Relaxed structures from a DFT study of CH2C(CH2)NH2 adsorbed on Al-terminated θ-CuAl2(001)

They can include metastable forms and reference structures, such as a clean host or a free molecule. Learned potentials proposed many of the starting structures, and made any amorphous part.

A slab (Al64C3Cu24H6N), relaxed in rev-vdW-DF2 with the first 48 atoms held:
98
Lattice="12.0884 0 0 0 12.0884 0 0 0 22.5" pbc="T T F"
Al 3.979 0.957 6
Al 10.023 0.957 6
Al 0.957 2.065 6
Al 7.001 2.065 6
Al 5.088 3.979 6
Al 11.132 3.979 6
Al 2.065 5.088 6
Al 8.11 5.088 6
Al 3.979 7.001 6
Al 10.023 7.001 6
Al 0.957 8.11 6
Al 7.001 8.11 6
Al 5.088 10.023 6
Al 11.132 10.023 6
Al 2.065 11.132 6
Al 8.11 11.132 6
Cu 0 0 7.218
Cu 6.044 0 7.218
Cu 3.022 3.022 7.218
Cu 9.066 3.022 7.218
Cu 0 6.044 7.218
Cu 6.044 6.044 7.218
Cu 3.022 9.066 7.218
Cu 9.066 9.066 7.218
Al 2.065 0.957 8.435
Al 8.11 0.957 8.435
Al 5.088 2.065 8.435
Al 11.132 2.065 8.435
Al 0.957 3.979 8.435
Al 7.001 3.979 8.435
Al 3.979 5.088 8.435
Al 10.023 5.088 8.435
Al 2.065 7.001 8.435
Al 8.11 7.001 8.435
Al 5.088 8.11 8.435
Al 11.132 8.11 8.435
Al 0.957 10.023 8.435
Al 7.001 10.023 8.435
Al 3.979 11.132 8.435
Al 10.023 11.132 8.435
Cu 0 0 9.653
Cu 6.044 0 9.653
Cu 3.022 3.022 9.653
Cu 9.066 3.022 9.653
Cu 0 6.044 9.653
Cu 6.044 6.044 9.653
Cu 3.022 9.066 9.653
Cu 9.066 9.066 9.653
Al 3.962 0.952 10.808
Al 10.029 0.962 10.839
Al 0.948 2.085 10.81
Al 6.987 2.089 10.813
Al 5.087 3.984 10.814
Al 11.15 3.969 10.81
Al 8.129 5.092 10.812
Al 3.956 6.979 10.845
Al 10.017 6.984 10.807
Al 0.961 8.109 10.812
Al 6.992 8.123 10.819
Al 5.1 10.014 10.82
Al 11.155 10.009 10.813
Al 2.07 11.152 10.812
Al 8.131 11.153 10.804
Al 2.088 5.111 10.876
Cu 6.043 0.001 12.114
Cu 12.083 0.013 12.124
Cu 3.021 3.045 12.13
Cu 9.079 3.017 12.124
Cu 0.02 6.043 12.129
Cu 6.065 6.052 12.124
Cu 3.029 9.087 12.125
Cu 9.067 9.065 12.114
Al 8.136 0.924 13.101
Al 2.065 0.968 13.116
Al 5.123 2.084 13.078
Al 11.234 2.167 13.087
Al 6.987 3.941 13.088
Al 10.031 5.088 13.115
Al 8.174 6.957 13.09
Al 11.149 8.146 13.077
Al 5.144 8.167 13.08
Al 0.918 10.009 13.087
Al 6.995 10.018 13.102
Al 3.933 11.198 13.089
Al 9.991 11.158 13.101
Al 0.996 4.019 13.201
Al 4.081 5.046 13.174
Al 2.005 7.116 13.185
N 1.488 4.499 15.315
C 3.827 5.09 15.353
C 2.042 6.848 15.36
C 2.481 5.507 15.498
H 4.065 4.06 15.642
H 1.006 7.066 15.647
H 1.768 3.586 15.688
H 0.574 4.761 15.7
H 4.583 5.817 15.67
H 2.753 7.614 15.686

A slab (Al64C3Cu24H6N), relaxed in rev-vdW-DF2 with the first 48 atoms held:
98
Lattice="12.0884 0 0 0 12.0884 0 0 0 22.5" pbc="T T F"
Al 3.979 0.957 6
Al 10.023 0.957 6
Al 0.957 2.065 6
Al 7.001 2.065 6
Al 5.088 3.979 6
Al 11.132 3.979 6
Al 2.065 5.088 6
Al 8.11 5.088 6
Al 3.979 7.001 6
Al 10.023 7.001 6
Al 0.957 8.11 6
Al 7.001 8.11 6
Al 5.088 10.023 6
Al 11.132 10.023 6
Al 2.065 11.132 6
Al 8.11 11.132 6
Cu 0 0 7.218
Cu 6.044 0 7.218
Cu 3.022 3.022 7.218
Cu 9.066 3.022 7.218
Cu 0 6.044 7.218
Cu 6.044 6.044 7.218
Cu 3.022 9.066 7.218
Cu 9.066 9.066 7.218
Al 2.065 0.957 8.435
Al 8.11 0.957 8.435
Al 5.088 2.065 8.435
Al 11.132 2.065 8.435
Al 0.957 3.979 8.435
Al 7.001 3.979 8.435
Al 3.979 5.088 8.435
Al 10.023 5.088 8.435
Al 2.065 7.001 8.435
Al 8.11 7.001 8.435
Al 5.088 8.11 8.435
Al 11.132 8.11 8.435
Al 0.957 10.023 8.435
Al 7.001 10.023 8.435
Al 3.979 11.132 8.435
Al 10.023 11.132 8.435
Cu 0 0 9.653
Cu 6.044 0 9.653
Cu 3.022 3.022 9.653
Cu 9.066 3.022 9.653
Cu 0 6.044 9.653
Cu 6.044 6.044 9.653
Cu 3.022 9.066 9.653
Cu 9.066 9.066 9.653
Al 3.98 0.925 10.783
Al 10.011 0.933 10.798
Al 0.959 2.062 10.849
Al 6.982 2.07 10.81
Al 5.09 3.962 10.809
Al 11.146 3.966 10.815
Al 2.078 5.1 10.809
Al 8.117 5.109 10.818
Al 3.98 7.001 10.832
Al 10.008 7.006 10.829
Al 0.967 8.125 10.82
Al 6.984 8.149 10.764
Al 11.159 10.015 10.806
Al 2.095 11.132 10.782
Al 5.09 10.049 10.851
Al 8.099 11.114 10.856
Cu 0.053 0.008 12.127
Cu 3.003 2.995 12.122
Cu 9.063 3.048 12.116
Cu 6.034 6.028 12.117
Cu 12.081 6.056 12.125
Cu 9.073 9.092 12.144
Cu 6.063 12.049 12.148
Cu 3.078 9.08 12.15
Al 2.295 0.741 13.028
Al 8.188 0.944 13.048
Al 5.298 8.228 12.982
Al 5.078 2.047 13.09
Al 11.145 2.089 13.106
Al 6.935 3.917 13.088
Al 0.908 3.951 13.1
Al 3.93 5.096 13.098
Al 9.957 5.164 13.087
Al 2.096 6.974 13.105
Al 8.089 7.025 13.109
Al 11.207 8.183 13.086
Al 1.006 10.026 13.121
Al 10.059 11.181 13.085
Al 7.18 10.136 13.415
Al 4.196 10.961 13.478
C 7.123 10.34 15.529
C 4.629 10.746 15.565
H 6.974 9.297 15.831
H 4.468 9.682 15.769
C 5.984 11.182 15.786
H 8.077 10.74 15.892
H 7.14 0.771 16.047
N 6.199 0.387 16.095
H 5.436 1.059 16.051
H 3.871 11.371 16.053

A slab (Al64C3Cu24H6N), relaxed in rev-vdW-DF2 with the first 48 atoms held:
98
Lattice="12.0884 0 0 0 12.0884 0 0 0 22.5" pbc="T T F"
Al 3.979 0.957 6
Al 10.023 0.957 6
Al 0.957 2.065 6
Al 7.001 2.065 6
Al 5.088 3.979 6
Al 11.132 3.979 6
Al 2.065 5.088 6
Al 8.11 5.088 6
Al 3.979 7.001 6
Al 10.023 7.001 6
Al 0.957 8.11 6
Al 7.001 8.11 6
Al 5.088 10.023 6
Al 11.132 10.023 6
Al 2.065 11.132 6
Al 8.11 11.132 6
Cu 0 0 7.218
Cu 6.044 0 7.218
Cu 3.022 3.022 7.218
Cu 9.066 3.022 7.218
Cu 0 6.044 7.218
Cu 6.044 6.044 7.218
Cu 3.022 9.066 7.218
Cu 9.066 9.066 7.218
Al 2.065 0.957 8.435
Al 8.11 0.957 8.435
Al 5.088 2.065 8.435
Al 11.132 2.065 8.435
Al 0.957 3.979 8.435
Al 7.001 3.979 8.435
Al 3.979 5.088 8.435
Al 10.023 5.088 8.435
Al 2.065 7.001 8.435
Al 8.11 7.001 8.435
Al 5.088 8.11 8.435
Al 11.132 8.11 8.435
Al 0.957 10.023 8.435
Al 7.001 10.023 8.435
Al 3.979 11.132 8.435
Al 10.023 11.132 8.435
Cu 0 0 9.653
Cu 6.044 0 9.653
Cu 3.022 3.022 9.653
Cu 9.066 3.022 9.653
Cu 0 6.044 9.653
Cu 6.044 6.044 9.653
Cu 3.022 9.066 9.653
Cu 9.066 9.066 9.653
Al 3.965 0.962 10.817
Al 0.956 2.095 10.78
Al 6.997 2.072 10.813
Al 5.098 3.968 10.823
Al 11.163 3.981 10.791
Al 2.036 5.089 10.84
Al 8.129 5.089 10.812
Al 3.936 6.988 10.757
Al 10.016 6.986 10.804
Al 6.973 8.117 10.815
Al 5.081 10.007 10.828
Al 11.153 10.007 10.8
Al 2.07 11.155 10.814
Al 8.126 11.15 10.815
Al 10.032 0.963 10.852
Al 0.968 8.099 10.852
Cu 12.085 0.043 12.129
Cu 9.105 3.013 12.133
Cu 3.017 3.074 12.148
Cu 6.064 6.028 12.113
Cu 0.037 6.06 12.148
Cu 2.991 9.08 12.139
Cu 9.037 9.068 12.113
Cu 6.04 12.075 12.125
Al 3.862 5.296 12.944
Al 11.361 2.288 13.03
Al 8.144 0.912 13.103
Al 2.07 1 13.116
Al 5.114 2.081 13.108
Al 6.99 3.922 13.095
Al 10.031 5.109 13.095
Al 8.156 6.954 13.087
Al 5.042 8.071 13.117
Al 11.114 8.155 13.073
Al 6.91 9.94 13.079
Al 0.883 10.027 13.081
Al 10.001 11.146 13.105
Al 3.914 11.204 13.089
Al 1.951 7.181 13.397
Al 1.135 4.194 13.461
C 1.748 7.073 15.52
C 1.235 4.614 15.553
H 0.179 4.841 15.746
H 0.691 7.297 15.698
C 2.115 5.717 15.819
H 2.411 7.84 15.942
H 1.534 3.665 16.019
H 3.731 4.495 16.19
N 3.389 5.453 16.173
H 4.09 6.189 16.157

A slab (Al64C3Cu24H6N), relaxed in rev-vdW-DF2 with the first 48 atoms held:
98
Lattice="12.0884 0 0 0 12.0884 0 0 0 22.5" pbc="T T F"
Al 3.979 0.957 6
Al 10.023 0.957 6
Al 0.957 2.065 6
Al 7.001 2.065 6
Al 5.088 3.979 6
Al 11.132 3.979 6
Al 2.065 5.088 6
Al 8.11 5.088 6
Al 3.979 7.001 6
Al 10.023 7.001 6
Al 0.957 8.11 6
Al 7.001 8.11 6
Al 5.088 10.023 6
Al 11.132 10.023 6
Al 2.065 11.132 6
Al 8.11 11.132 6
Cu 0 0 7.218
Cu 6.044 0 7.218
Cu 3.022 3.022 7.218
Cu 9.066 3.022 7.218
Cu 0 6.044 7.218
Cu 6.044 6.044 7.218
Cu 3.022 9.066 7.218
Cu 9.066 9.066 7.218
Al 2.065 0.957 8.435
Al 8.11 0.957 8.435
Al 5.088 2.065 8.435
Al 11.132 2.065 8.435
Al 0.957 3.979 8.435
Al 7.001 3.979 8.435
Al 3.979 5.088 8.435
Al 10.023 5.088 8.435
Al 2.065 7.001 8.435
Al 8.11 7.001 8.435
Al 5.088 8.11 8.435
Al 11.132 8.11 8.435
Al 0.957 10.023 8.435
Al 7.001 10.023 8.435
Al 3.979 11.132 8.435
Al 10.023 11.132 8.435
Cu 0 0 9.653
Cu 6.044 0 9.653
Cu 3.022 3.022 9.653
Cu 9.066 3.022 9.653
Cu 0 6.044 9.653
Cu 6.044 6.044 9.653
Cu 3.022 9.066 9.653
Cu 9.066 9.066 9.653
Al 3.938 0.935 10.802
Al 10.023 0.942 10.812
Al 0.968 2.058 10.828
Al 6.989 2.075 10.82
Al 5.1 3.967 10.818
Al 11.159 3.961 10.809
Al 2.073 5.11 10.81
Al 8.133 5.108 10.805
Al 3.968 7 10.812
Al 10.035 7.009 10.845
Al 0.954 8.137 10.801
Al 6.996 8.122 10.819
Al 5.101 10.013 10.808
Al 11.159 10.018 10.803
Al 8.132 11.136 10.811
Al 2.054 11.135 10.871
Cu 0.029 0.001 12.146
Cu 3.021 3.045 12.119
Cu 9.066 3.018 12.115
Cu 6.047 6.04 12.117
Cu -0.001 6.066 12.125
Cu 3.024 9.094 12.134
Cu 9.093 9.057 12.13
Cu 6.064 12.084 12.124
Al 3.97 11.203 13.03
Al 8.171 0.91 13.088
Al 5.119 2.102 13.071
Al 11.151 2.103 13.085
Al 0.918 3.97 13.086
Al 6.981 3.953 13.096
Al 3.938 5.148 13.088
Al 10.001 5.106 13.101
Al 2.078 7.013 13.103
Al 8.146 6.957 13.102
Al 5.118 8.121 13.097
Al 11.299 8.268 13.051
Al 6.988 9.976 13.089
Al 10.031 11.139 13.104
Al 2.022 1.075 13.23
Al 1.072 10.136 13.363
N 3.797 11.183 15.299
C 2.151 0.849 15.418
C 1.489 10.518 15.471
C 2.453 11.557 15.547
H 4.04 10.233 15.597
H 4.494 11.859 15.623
H 2.946 1.559 15.675
H 1.162 1.151 15.776
H 1.82 9.524 15.795
H 0.495 10.783 15.846

A slab (Al64C3Cu24H6N), relaxed in rev-vdW-DF2 with the first 48 atoms held:
98
Lattice="12.0884 0 0 0 12.0884 0 0 0 22.5" pbc="T T F"
Al 3.979 0.957 6
Al 10.023 0.957 6
Al 0.957 2.065 6
Al 7.001 2.065 6
Al 5.088 3.979 6
Al 11.132 3.979 6
Al 2.065 5.088 6
Al 8.11 5.088 6
Al 3.979 7.001 6
Al 10.023 7.001 6
Al 0.957 8.11 6
Al 7.001 8.11 6
Al 5.088 10.023 6
Al 11.132 10.023 6
Al 2.065 11.132 6
Al 8.11 11.132 6
Cu 0 0 7.218
Cu 6.044 0 7.218
Cu 3.022 3.022 7.218
Cu 9.066 3.022 7.218
Cu 0 6.044 7.218
Cu 6.044 6.044 7.218
Cu 3.022 9.066 7.218
Cu 9.066 9.066 7.218
Al 2.065 0.957 8.435
Al 8.11 0.957 8.435
Al 5.088 2.065 8.435
Al 11.132 2.065 8.435
Al 0.957 3.979 8.435
Al 7.001 3.979 8.435
Al 3.979 5.088 8.435
Al 10.023 5.088 8.435
Al 2.065 7.001 8.435
Al 8.11 7.001 8.435
Al 5.088 8.11 8.435
Al 11.132 8.11 8.435
Al 0.957 10.023 8.435
Al 7.001 10.023 8.435
Al 3.979 11.132 8.435
Al 10.023 11.132 8.435
Cu 0 0 9.653
Cu 6.044 0 9.653
Cu 3.022 3.022 9.653
Cu 9.066 3.022 9.653
Cu 0 6.044 9.653
Cu 6.044 6.044 9.653
Cu 3.022 9.066 9.653
Cu 9.066 9.066 9.653
Al 3.99 0.938 10.832
Al 10.015 0.952 10.807
Al 0.95 2.077 10.821
Al 7 2.089 10.817
Al 5.109 3.987 10.823
Al 11.131 3.982 10.848
Al 2.077 5.099 10.809
Al 8.113 5.117 10.783
Al 3.977 7 10.824
Al 9.995 7.002 10.785
Al 0.938 8.111 10.809
Al 5.118 10.003 10.773
Al 11.139 10.001 10.806
Al 2.088 11.137 10.823
Al 8.113 11.139 10.833
Al 7.021 8.105 10.874
Cu 6.082 0.008 12.144
Cu 3.04 3.011 12.128
Cu 9.082 3.071 12.129
Cu 12.063 6.033 12.124
Cu 2.991 9.058 12.111
Cu 9.035 9.08 12.125
Cu 0.033 12.083 12.125
Cu 6.061 6.097 12.153
Al 9.817 5.31 13.028
Al 5.139 8.269 13.022
Al 2.174 0.866 13.081
Al 8.19 0.971 13.084
Al 5.173 2.144 13.087
Al 11.169 2.087 13.108
Al 0.939 3.941 13.103
Al 7.015 4.031 13.127
Al 3.949 5.124 13.101
Al 2.07 6.96 13.101
Al 11.08 8.092 13.127
Al 0.874 9.934 13.078
Al 4.037 11.077 13.138
Al 10.031 11.172 13.072
Al 7.053 10.104 13.261
Al 7.948 7.213 13.491
N 7.441 10.145 15.329
C 7.78 7.717 15.506
H 7.836 11.058 15.587
H 6.718 7.624 15.784
C 8.317 9.059 15.761
H 6.515 10.057 15.767
H 8.362 6.958 16.047
C 9.557 9.368 16.186
H 9.899 10.4 16.279
H 10.254 8.579 16.467
